Relaxed point defects in HfS2Se2Ga2 (R3m)

Each is one defect in a periodic cell, named by the atoms that it adds and removes. Nearby atoms may have rearranged, and its site needn't be the most stable one. Unless it was free, the lattice is the bulk crystal's, which may come from another functional.

S in place of one Ga atom (Ga13Hf7S15Se14, charge -1), loosely relaxed in r2SCAN+rVV10:
49
Lattice="-9.2364 3.1996 0 -1.8473 9.5988 0 -1.8473 -1.0665 -13.9098" pbc="T T T"
Hf -7.359 2.125 -13.887
Hf -3.664 2.122 -13.905
S -3.662 -0.014 -12.51
S -9.211 3.198 -12.497
S -5.501 3.196 -12.5
S -11.052 6.384 -12.507
S -7.349 6.391 -12.518
S -3.661 6.379 -12.516
S -9.195 9.574 -12.515
Se -9.437 7.646 -9.602
Se -7.418 4.286 -9.364
Se -5.532 7.589 -9.366
Se -5.532 1.209 -9.303
Se -3.791 4.34 -9.318
Se -11.174 10.776 -9.308
Se -1.819 1.123 -9.236
Ga -7.564 6.587 -8.612
Ga -9.271 9.691 -8.26
Ga -1.89 3.308 -8.177
Ga -3.746 6.439 -8.076
Ga -5.563 9.684 -8.073
Ga -9.21 3.263 -7.985
Ga -5.6 3.315 -8.003
S -8.031 5.987 -6.505
Ga -9.159 9.598 -5.852
Ga -1.855 3.228 -5.757
Ga -5.491 9.493 -5.66
Ga -3.787 6.4 -5.647
Ga -9.069 3.139 -5.538
Ga -5.637 3.234 -5.539
Se -8.924 7.302 -4.932
Se -1.786 1.091 -4.592
Se -7.35 10.598 -4.565
Se -3.661 4.248 -4.493
Se -5.545 7.455 -4.494
Se -11.019 10.464 -4.544
Se -7.369 4.023 -4.133
S -3.663 2.133 -1.405
S -9.205 5.333 -1.404
S -5.504 5.326 -1.396
S -1.801 5.311 -1.418
S -7.352 8.523 -1.422
S -3.648 8.524 -1.415
S -9.184 11.731 -1.381
Hf -7.362 6.386 -0.007
Hf -3.658 6.389 -0.017
Hf -9.198 9.588 -0.027
Hf -5.503 9.593 -0.025
Hf -11.045 12.78 -0.003

S in place of one Ga atom (Ga13Hf7S15Se14, charge -3), loosely relaxed in r2SCAN+rVV10:
49
Lattice="-9.2364 3.1996 0 -1.8473 9.5988 0 -1.8473 -1.0665 -13.9098" pbc="T T T"
Hf -7.391 2.125 -13.899
Hf -3.684 2.145 -13.905
S -3.68 -0.004 -12.515
S -9.237 3.2 -12.509
S -5.527 3.2 -12.509
S -11.066 6.408 -12.51
S -7.377 6.397 -12.523
S -3.68 6.392 -12.522
S -9.227 9.58 -12.515
Se -7.372 4.1 -9.62
Se -9.352 7.556 -9.609
Se -5.469 7.531 -9.483
Se -3.719 4.283 -9.252
Se -5.529 1.075 -9.225
Se -1.81 1.106 -9.196
Se -11.09 10.656 -9.233
Ga -7.452 6.351 -8.693
Ga -9.113 3.249 -8.087
Ga -5.632 3.262 -8.09
Ga -3.767 6.431 -8.076
Ga -10.994 6.497 -8.095
Ga -9.228 9.499 -8.097
Ga -5.531 9.548 -8.074
S -7.816 6.112 -6.591
Ga -9.055 3.274 -5.657
Ga -1.675 3.327 -5.671
Ga -5.509 9.477 -5.651
Ga -5.671 3.29 -5.645
Ga -3.829 6.474 -5.642
Ga -9.212 9.455 -5.647
Se -1.789 1.121 -4.656
Se -3.702 4.278 -4.599
Se -11.076 10.642 -4.608
Se -7.352 10.672 -4.619
Se -5.525 7.51 -4.38
Se -9.231 7.51 -4.294
Se -7.372 4.134 -4.224
S -3.69 2.155 -1.415
S -9.244 5.346 -1.418
S -5.539 5.332 -1.41
S -1.845 5.334 -1.422
S -7.383 8.542 -1.424
S -3.689 8.541 -1.423
S -9.216 11.76 -1.424
Hf -9.221 3.198 -0.023
Hf -7.389 6.399 -0.021
Hf -3.678 6.402 -0.035
Hf -9.233 9.609 -0.041
Hf -5.532 9.606 -0.028

S in place of one Hf atom (Ga14Hf6S15Se14, charge -1, atomic moments summing to 0.7 μB), loosely relaxed in r2SCAN+rVV10:
49
Lattice="-9.2364 3.1996 0 -1.8473 9.5988 0 -1.8473 -1.0665 -13.9098" pbc="T T T"
Hf -5.668 5.131 -13.902
Hf -9.355 5.178 -13.866
S -3.978 8.049 -13.877
Hf -7.414 8.553 -13.742
S -3.734 6.397 -12.621
S -5.568 3.14 -12.509
S -9.178 3.151 -12.491
S -7.387 6.33 -12.499
S -11.109 6.421 -12.541
S -9.356 9.523 -12.506
S -3.92 0.106 -12.352
Se -1.826 1.116 -9.368
Se -7.371 4.311 -9.352
Se -3.673 4.31 -9.357
Se -5.52 7.507 -9.354
Se -11.065 10.708 -9.352
Se -5.536 1.117 -9.346
Se -9.212 7.509 -9.346
Ga -9.225 3.241 -8.171
Ga -5.53 3.243 -8.161
Ga -1.826 3.234 -8.165
Ga -7.366 6.433 -8.16
Ga -3.677 6.434 -8.165
Ga -9.226 9.634 -8.155
Ga -5.524 9.643 -8.182
Ga -5.511 9.634 -5.753
Ga -9.212 3.24 -5.738
Ga -5.525 3.235 -5.732
Ga -1.824 3.234 -5.732
Ga -7.361 6.435 -5.728
Ga -3.663 6.431 -5.738
Ga -9.213 9.632 -5.727
Se -5.499 7.511 -4.551
Se -7.349 10.699 -4.558
Se -1.821 1.104 -4.55
Se -7.365 4.31 -4.542
Se -3.671 4.305 -4.549
Se -9.207 7.503 -4.542
Se -11.059 10.712 -4.549
S -9.074 11.583 -1.554
S -3.699 2.04 -1.389
S -9.267 5.34 -1.395
S -5.585 5.275 -1.446
S -1.919 5.287 -1.433
S -7.293 8.448 -1.408
S -3.63 8.504 -1.31
Hf -9.173 9.51 -0.232
Hf -5.677 3.122 -0.018
Hf -1.844 3.076 -0.04

One interstitial Ga atom (Ga33Hf16S32Se32, charge +2, atomic moments summing to 0.7 μB), relaxed in r2SCAN+rVV10:
113
Lattice="-14.7783 0 0 -7.3892 -12.7984 0 -7.3892 4.2661 13.9098" pbc="T T T"
Hf -9.228 -9.604 0.023
Hf -11.068 -6.409 0.001
Hf -7.386 -6.407 0.002
Hf -16.619 -3.202 0.033
Hf -12.916 -3.214 0.019
Hf -9.229 -3.22 0.001
Hf -5.541 -3.216 0.021
Hf -14.778 -0.019 0.035
Hf -3.678 -0.016 0.036
S -16.619 -11.664 1.338
S -18.392 -8.583 1.337
S -14.84 -8.581 1.338
S -20.295 -11.736 1.406
S -12.939 -11.733 1.408
S -9.226 -11.74 1.429
S -11.091 -8.548 1.409
S -7.365 -8.547 1.409
S -16.615 -5.365 1.403
S -12.932 -5.357 1.405
S -5.523 -5.357 1.41
S -9.228 -5.346 1.411
S -14.767 -2.151 1.428
S -11.07 -2.13 1.407
S -7.386 -2.134 1.41
S -3.69 -2.147 1.428
Ga -16.627 -9.605 2.961
Se -22.172 -10.656 4.572
Se -11.075 -10.657 4.572
Se -20.311 -7.465 4.58
Se -12.939 -7.466 4.58
Se -9.235 -7.466 4.578
Se -18.479 -4.257 4.569
Se -14.772 -4.255 4.569
Se -11.087 -4.26 4.577
Se -7.385 -4.261 4.579
Se -16.625 -1.06 4.58
Se -12.931 -1.071 4.573
Se -9.236 -1.054 4.583
Se -5.541 -1.073 4.571
Se -18.459 -10.654 4.697
Se -14.786 -10.656 4.702
Se -16.623 -7.474 4.695
Ga -22.171 -8.526 5.775
Ga -11.08 -8.525 5.774
Ga -20.322 -5.325 5.774
Ga -12.929 -5.325 5.773
Ga -9.238 -5.33 5.764
Ga -16.625 -5.222 5.796
Ga -18.467 -2.127 5.774
Ga -14.783 -2.126 5.773
Ga -11.086 -2.136 5.775
Ga -7.389 -2.135 5.775
Ga -13.023 1.017 5.798
Ga -5.446 1.014 5.796
Ga -16.624 1.068 5.774
Ga -18.529 -8.493 5.866
Ga -14.721 -8.494 5.867
Ga -9.236 1.002 5.868
Ga -22.165 -8.529 8.204
Ga -11.087 -8.527 8.204
Ga -20.321 -5.333 8.203
Ga -16.626 -5.323 8.233
Ga -12.932 -5.334 8.203
Ga -9.238 -5.331 8.19
Ga -18.471 -2.131 8.205
Ga -14.781 -2.129 8.204
Ga -11.083 -2.131 8.205
Ga -7.394 -2.133 8.205
Ga -16.626 1.068 8.205
Ga -12.936 1.067 8.236
Ga -5.535 1.065 8.235
Ga -18.486 -8.522 8.282
Ga -14.765 -8.52 8.282
Ga -9.237 1.049 8.283
Se -24.013 -7.464 9.378
Se -20.336 -7.453 9.419
Se -12.913 -7.453 9.421
Se -16.625 -7.45 9.423
Se -22.168 -4.267 9.379
Se -18.48 -4.261 9.396
Se -14.77 -4.261 9.394
Se -11.083 -4.265 9.378
Se -20.321 -1.074 9.394
Se -16.625 -1.064 9.39
Se -12.929 -1.071 9.395
Se -9.236 -1.088 9.421
Se -18.466 2.141 9.396
Se -14.783 2.139 9.396
Se -11.091 2.129 9.424
Se -7.377 2.129 9.421
S -25.91 -6.442 12.425
S -22.106 -6.444 12.427
S -24.009 -3.147 12.422
S -18.45 -6.422 12.516
S -14.786 -6.424 12.517
S -20.32 -3.218 12.515
S -16.617 -3.216 12.516
S -12.916 -3.217 12.518
S -22.163 0.01 12.511
S -18.469 -0.012 12.515
S -14.769 -0.01 12.515
S -11.075 0.008 12.511
S -20.331 3.18 12.512
S -16.617 3.196 12.518
S -12.907 3.179 12.517
S -9.23 3.188 12.533
Hf -24.006 -5.342 13.576
Hf -20.274 -5.36 13.886
Hf -12.96 -5.361 13.888
Hf -22.152 -2.103 13.881
Hf -11.082 -2.099 13.887
Hf -18.498 4.229 13.884
Hf -14.739 4.23 13.893
